Relaxed structures from a DFT study of CHCHCHC adsorbed on Ni/Si-terminated NiSi(010) (axes b < a < c)

They can include metastable forms and reference structures, such as a clean host or a free molecule. Learned potentials proposed many of the starting structures, and made any amorphous part.

A slab (C4H3Ni40Si40), relaxed in rev-vdW-DF2 with the first 32 atoms held:
87
Lattice="11.2008 0 0 -5.6004 10.3126 0 0 0 22.5" pbc="T T F"
Ni 1.742 0.04 6
Ni 7.342 0.04 6
Si -0.473 0.931 6
Si 5.128 0.931 6
Ni 1.058 2.618 6
Ni 6.659 2.618 6
Si 3.273 3.509 6
Si 8.873 3.509 6
Ni 1.742 5.196 6
Ni 7.343 5.196 6
Si -0.473 6.087 6
Si 5.128 6.087 6
Ni 1.058 7.774 6
Ni 6.659 7.774 6
Si -2.328 8.666 6
Si 3.273 8.666 6
Si 2.328 1.647 7.682
Si 7.928 1.647 7.682
Ni -1.058 2.538 7.682
Ni 4.542 2.538 7.682
Si 0.473 4.225 7.682
Si 6.073 4.225 7.682
Ni -1.742 5.117 7.682
Ni 3.858 5.117 7.682
Si -3.273 6.803 7.682
Si 2.328 6.803 7.682
Ni -1.058 7.695 7.682
Ni 4.542 7.695 7.682
Si 0.473 9.382 7.682
Si 6.073 9.382 7.682
Ni -1.742 10.273 7.682
Ni 3.858 10.273 7.682
Si -0.453 0.952 9.337
Ni 6.638 2.632 9.338
Si 8.836 3.499 9.318
Ni 7.338 5.211 9.347
Si -0.448 6.097 9.335
Ni 1.063 7.785 9.345
Ni 1.754 0.043 9.377
Ni 7.338 0.033 9.361
Si 5.13 0.928 9.362
Ni 1.066 2.642 9.357
Si 3.282 3.536 9.357
Ni 1.75 5.215 9.379
Si 5.127 6.097 9.365
Ni 6.661 7.789 9.376
Si 3.265 8.65 9.36
Si -2.319 8.673 9.36
Ni -1.736 5.09 10.929
Si 2.364 1.648 11.02
Si 7.913 1.658 10.997
Ni -1.093 2.554 11
Ni 4.537 2.56 11.026
Si 0.414 4.265 11.02
Si -3.24 6.799 11.02
Ni -1.051 7.67 10.976
Si 6.018 9.397 11.032
Ni 3.849 10.296 10.978
Si 6.114 4.226 11.053
Ni 3.881 5.139 11.081
Si 2.307 6.812 11.087
Ni 4.52 7.682 11.061
Si 0.504 9.329 11.075
Ni -1.701 10.276 11.07
Ni 1.053 2.655 12.509
Ni 6.671 7.825 12.516
Ni 1.695 0.108 12.562
Ni 7.364 0.117 12.578
Ni 6.658 2.65 12.578
Ni 1.671 5.208 12.614
Ni 7.528 5.193 12.627
Si 3.199 8.696 12.643
Si -0.453 0.935 12.667
Si 5.211 0.93 12.666
Si 3.187 3.511 12.659
Si 5.337 6.026 12.663
Ni 1.11 7.795 12.74
Si -2.419 8.705 12.68
Si 8.807 3.286 12.782
Si -1.316 5.809 13.034
C -1.135 7.632 13.462
C 0.239 5.366 14.031
C -0.064 7.787 14.396
H 0.384 4.439 14.598
C 0.702 6.596 14.633
H 0.094 8.687 14.995
H 1.482 6.593 15.398

A slab (C4H3Ni40Si40), relaxed in rev-vdW-DF2 with the first 32 atoms held:
87
Lattice="11.2008 0 0 -5.6004 10.3126 0 0 0 22.5" pbc="T T F"
Ni 1.742 0.04 6
Ni 7.342 0.04 6
Si -0.473 0.931 6
Si 5.128 0.931 6
Ni 1.058 2.618 6
Ni 6.659 2.618 6
Si 3.273 3.509 6
Si 8.873 3.509 6
Ni 1.742 5.196 6
Ni 7.343 5.196 6
Si -0.473 6.087 6
Si 5.128 6.087 6
Ni 1.058 7.774 6
Ni 6.659 7.774 6
Si -2.328 8.666 6
Si 3.273 8.666 6
Si 2.328 1.647 7.682
Si 7.928 1.647 7.682
Ni -1.058 2.538 7.682
Ni 4.542 2.538 7.682
Si 0.473 4.225 7.682
Si 6.073 4.225 7.682
Ni -1.742 5.117 7.682
Ni 3.858 5.117 7.682
Si -3.273 6.803 7.682
Si 2.328 6.803 7.682
Ni -1.058 7.695 7.682
Ni 4.542 7.695 7.682
Si 0.473 9.382 7.682
Si 6.073 9.382 7.682
Ni -1.742 10.273 7.682
Ni 3.858 10.273 7.682
Si 5.144 0.951 9.349
Ni 6.661 2.634 9.347
Si 3.26 3.491 9.339
Si 8.851 3.5 9.342
Ni 1.75 5.197 9.34
Si -0.434 6.089 9.309
Si 5.13 6.112 9.342
Ni 1.077 7.781 9.338
Si -2.353 8.694 9.327
Ni 1.726 0.054 9.375
Ni 7.357 0.051 9.377
Si -0.48 0.93 9.373
Ni 1.06 2.624 9.39
Ni 7.338 5.212 9.364
Ni 6.634 7.794 9.357
Si 3.294 8.664 9.396
Ni -1.723 5.124 10.941
Ni -1.066 7.694 10.938
Si 2.385 1.662 11.045
Ni -1.071 2.549 11.03
Ni 4.536 2.559 10.994
Si 6.065 4.228 11.025
Si 0.437 4.254 11.015
Ni 3.867 5.088 10.953
Si -3.226 6.837 10.981
Si 0.45 9.36 10.981
Ni -1.712 10.286 11.021
Si 7.908 1.675 11.077
Si 2.309 6.76 11.056
Ni 4.491 7.651 11.145
Si 6.039 9.34 11.06
Ni 3.859 10.289 11.092
Ni 1.793 0.034 12.523
Ni 7.25 0.078 12.545
Ni 1.15 2.731 12.541
Ni 7.413 5.264 12.483
Si -0.278 0.97 12.609
Ni 6.629 2.692 12.649
Ni 1.616 5.235 12.605
Ni 0.984 7.804 12.557
Ni 6.707 7.772 12.568
Si 5.109 0.813 12.746
Si 8.809 3.511 12.658
Si 5.238 5.996 12.692
Si -0.533 6.095 12.69
Si -2.338 8.585 12.683
Si 3.102 8.664 12.672
Si 3.325 3.635 12.917
C 4.671 2.411 13.547
C 4.191 5.044 14.06
H 3.554 5.813 14.532
C 5.423 3.028 14.623
C 5.099 4.336 14.951
H 6.096 2.444 15.258
H 5.523 4.821 15.836

A slab (C4H3Ni40Si40), relaxed in rev-vdW-DF2 with the first 32 atoms held:
87
Lattice="11.2008 0 0 -5.6004 10.3126 0 0 0 22.5" pbc="T T F"
Ni 1.742 0.04 6
Ni 7.342 0.04 6
Si -0.473 0.931 6
Si 5.128 0.931 6
Ni 1.058 2.618 6
Ni 6.659 2.618 6
Si 3.273 3.509 6
Si 8.873 3.509 6
Ni 1.742 5.196 6
Ni 7.343 5.196 6
Si -0.473 6.087 6
Si 5.128 6.087 6
Ni 1.058 7.774 6
Ni 6.659 7.774 6
Si -2.328 8.666 6
Si 3.273 8.666 6
Si 2.328 1.647 7.682
Si 7.928 1.647 7.682
Ni -1.058 2.538 7.682
Ni 4.542 2.538 7.682
Si 0.473 4.225 7.682
Si 6.073 4.225 7.682
Ni -1.742 5.117 7.682
Ni 3.858 5.117 7.682
Si -3.273 6.803 7.682
Si 2.328 6.803 7.682
Ni -1.058 7.695 7.682
Ni 4.542 7.695 7.682
Si 0.473 9.382 7.682
Si 6.073 9.382 7.682
Ni -1.742 10.273 7.682
Ni 3.858 10.273 7.682
Si 5.158 0.943 9.319
Ni 6.676 2.627 9.34
Si 3.259 3.537 9.337
Si 5.173 6.053 9.319
Ni 6.663 7.785 9.334
Si -2.354 8.663 9.344
Si 3.234 8.69 9.312
Ni 1.732 0.059 9.367
Ni 7.349 0.059 9.363
Si -0.494 0.954 9.371
Ni 1.034 2.636 9.36
Si 8.898 3.499 9.396
Ni 1.73 5.21 9.369
Ni 7.364 5.201 9.373
Si -0.487 6.086 9.37
Ni 1.052 7.78 9.384
Ni 4.557 7.684 10.839
Si 2.38 1.684 10.979
Ni 4.543 2.548 10.972
Si 0.417 4.206 11.037
Si 6.08 4.204 11.013
Ni 3.913 5.125 11.034
Si 2.4 6.802 11.031
Ni -1.098 7.695 11.025
Si 0.432 9.392 11.018
Si 6.042 9.393 11.019
Ni -1.718 10.288 10.959
Si 7.91 1.63 11.076
Ni -1.771 5.133 11.079
Si -3.319 6.838 11.089
Ni 3.872 10.261 11.059
Ni -1.116 2.513 11.168
Ni 1.791 0.12 12.449
Ni 1.104 2.642 12.528
Ni 1.762 5.199 12.516
Ni 1.074 7.806 12.498
Ni 7.312 0.033 12.574
Ni 6.601 2.653 12.597
Ni 7.239 5.266 12.589
Si -0.351 6.075 12.642
Si 3.236 8.607 12.643
Si -2.408 8.695 12.643
Si -0.377 0.87 12.749
Si 5.175 0.887 12.659
Si 3.239 3.47 12.664
Si 8.709 3.533 12.708
Si 5.103 6.08 12.748
Ni 6.606 7.903 12.681
C 4.629 7.703 13.589
C 10.427 0.434 14.534
C 5.424 8.278 14.598
H 10.138 1.283 15.167
H 6.041 7.611 15.213
C 5.154 9.592 15.174
H 5.192 9.609 16.272

A slab (C4H3Ni40Si40), relaxed in rev-vdW-DF2 with the first 32 atoms held:
87
Lattice="11.2008 0 0 -5.6004 10.3126 0 0 0 22.5" pbc="T T F"
Ni 1.742 0.04 6
Ni 7.342 0.04 6
Si -0.473 0.931 6
Si 5.128 0.931 6
Ni 1.058 2.618 6
Ni 6.659 2.618 6
Si 3.273 3.509 6
Si 8.873 3.509 6
Ni 1.742 5.196 6
Ni 7.343 5.196 6
Si -0.473 6.087 6
Si 5.128 6.087 6
Ni 1.058 7.774 6
Ni 6.659 7.774 6
Si -2.328 8.666 6
Si 3.273 8.666 6
Si 2.328 1.647 7.682
Si 7.928 1.647 7.682
Ni -1.058 2.538 7.682
Ni 4.542 2.538 7.682
Si 0.473 4.225 7.682
Si 6.073 4.225 7.682
Ni -1.742 5.117 7.682
Ni 3.858 5.117 7.682
Si -3.273 6.803 7.682
Si 2.328 6.803 7.682
Ni -1.058 7.695 7.682
Ni 4.542 7.695 7.682
Si 0.473 9.382 7.682
Si 6.073 9.382 7.682
Ni -1.742 10.273 7.682
Ni 3.858 10.273 7.682
Si -0.428 0.915 9.322
Si 3.252 3.523 9.339
Si 8.851 3.539 9.323
Ni 1.743 5.221 9.344
Si 5.125 6.093 9.344
Ni 6.657 7.772 9.336
Ni 1.76 0.039 9.374
Ni 7.346 0.054 9.36
Si 5.134 0.931 9.353
Ni 1.074 2.639 9.353
Ni 6.665 2.632 9.383
Ni 7.338 5.215 9.373
Si -0.486 6.108 9.363
Ni 1.043 7.788 9.379
Si -2.319 8.657 9.373
Si 3.254 8.666 9.35
Ni -1.028 2.551 10.866
Si 8.015 1.669 11.028
Ni 4.533 2.543 10.99
Si 6.041 4.244 11.035
Si 0.5 4.275 11.04
Ni 3.846 5.121 11.029
Ni 4.512 7.673 11.015
Si 6.055 9.335 11.004
Si 0.438 9.402 11.022
Ni 3.896 10.281 11.006
Si 2.326 1.66 11.057
Ni -1.714 5.113 11.067
Si -3.291 6.8 11.059
Si 2.317 6.761 11.056
Ni -1.111 7.714 11.118
Ni -1.746 10.287 11.069
Ni 7.369 0.079 12.525
Ni 6.705 2.663 12.512
Ni 1.083 7.843 12.514
Ni 1.629 0.092 12.559
Ni 1.035 2.675 12.603
Ni 7.345 5.2 12.572
Ni 6.615 7.801 12.598
Si 5.243 0.946 12.665
Si 10.667 0.879 12.749
Si 3.243 3.482 12.65
Si 8.878 3.476 12.679
Si 5.201 6.025 12.704
Si -0.461 6.106 12.656
Si -2.486 8.693 12.709
Si 3.228 8.659 12.659
Ni 1.739 5.239 12.753
C -0.896 2.563 13.544
C 0.195 5.589 14.31
C 0.116 3.004 14.46
C 0.496 4.333 14.854
H 0.477 6.434 14.952
H 0.585 2.225 15.074
H 1.119 4.351 15.757

A slab (C4H3Ni40Si40), relaxed in rev-vdW-DF2 with the first 32 atoms held:
87
Lattice="11.2008 0 0 -5.6004 10.3126 0 0 0 22.5" pbc="T T F"
Ni 1.742 0.04 6
Ni 7.342 0.04 6
Si -0.473 0.931 6
Si 5.128 0.931 6
Ni 1.058 2.618 6
Ni 6.659 2.618 6
Si 3.273 3.509 6
Si 8.873 3.509 6
Ni 1.742 5.196 6
Ni 7.343 5.196 6
Si -0.473 6.087 6
Si 5.128 6.087 6
Ni 1.058 7.774 6
Ni 6.659 7.774 6
Si -2.328 8.666 6
Si 3.273 8.666 6
Si 2.328 1.647 7.682
Si 7.928 1.647 7.682
Ni -1.058 2.538 7.682
Ni 4.542 2.538 7.682
Si 0.473 4.225 7.682
Si 6.073 4.225 7.682
Ni -1.742 5.117 7.682
Ni 3.858 5.117 7.682
Si -3.273 6.803 7.682
Si 2.328 6.803 7.682
Ni -1.058 7.695 7.682
Ni 4.542 7.695 7.682
Si 0.473 9.382 7.682
Si 6.073 9.382 7.682
Ni -1.742 10.273 7.682
Ni 3.858 10.273 7.682
Si 5.145 0.969 9.333
Ni 1.043 2.621 9.342
Si 3.246 3.499 9.331
Ni 1.746 5.206 9.342
Si -0.452 6.083 9.341
Si 5.149 6.086 9.347
Ni 6.647 7.782 9.344
Si -2.357 8.675 9.333
Ni 1.724 0.043 9.375
Ni 7.359 0.055 9.375
Si -0.479 0.907 9.381
Ni 6.67 2.644 9.362
Si 8.882 3.514 9.355
Ni 7.351 5.2 9.382
Ni 1.058 7.798 9.363
Si 3.282 8.685 9.357
Ni 3.852 0.004 10.968
Si 7.967 1.647 11.044
Si 2.316 1.667 11.024
Ni -1.046 2.531 11.025
Ni 4.513 2.568 11.029
Si 0.502 4.219 11.043
Si 6.03 4.267 11.047
Ni -1.71 5.112 11.026
Ni 3.853 5.105 10.951
Si -3.245 6.821 11.017
Si 2.332 6.806 11.008
Ni -1.087 7.693 10.975
Ni 4.522 7.659 11.009
Si 0.405 9.419 10.996
Si 6.092 9.298 11.094
Ni 3.906 10.252 11.137
Ni 7.288 0.084 12.544
Ni 6.666 2.671 12.544
Ni 0.99 7.83 12.457
Ni 1.777 0.074 12.563
Ni 1.081 2.671 12.599
Ni 1.858 5.23 12.605
Ni 7.39 5.237 12.559
Si -2.329 8.692 12.635
Si -0.348 0.939 12.688
Si 5.166 0.929 12.663
Si 3.23 3.418 12.749
Si 8.829 3.486 12.661
Si -0.339 6.029 12.653
Ni 6.742 7.729 12.682
Si 3.147 8.651 12.705
Si 4.205 6.138 12.973
C 5.998 6.074 13.517
C 3.799 7.591 14.208
C 6.15 6.994 14.628
H 2.924 7.56 14.876
C 5.05 7.803 14.928
H 7.055 7.044 15.241
H 5.098 8.522 15.753
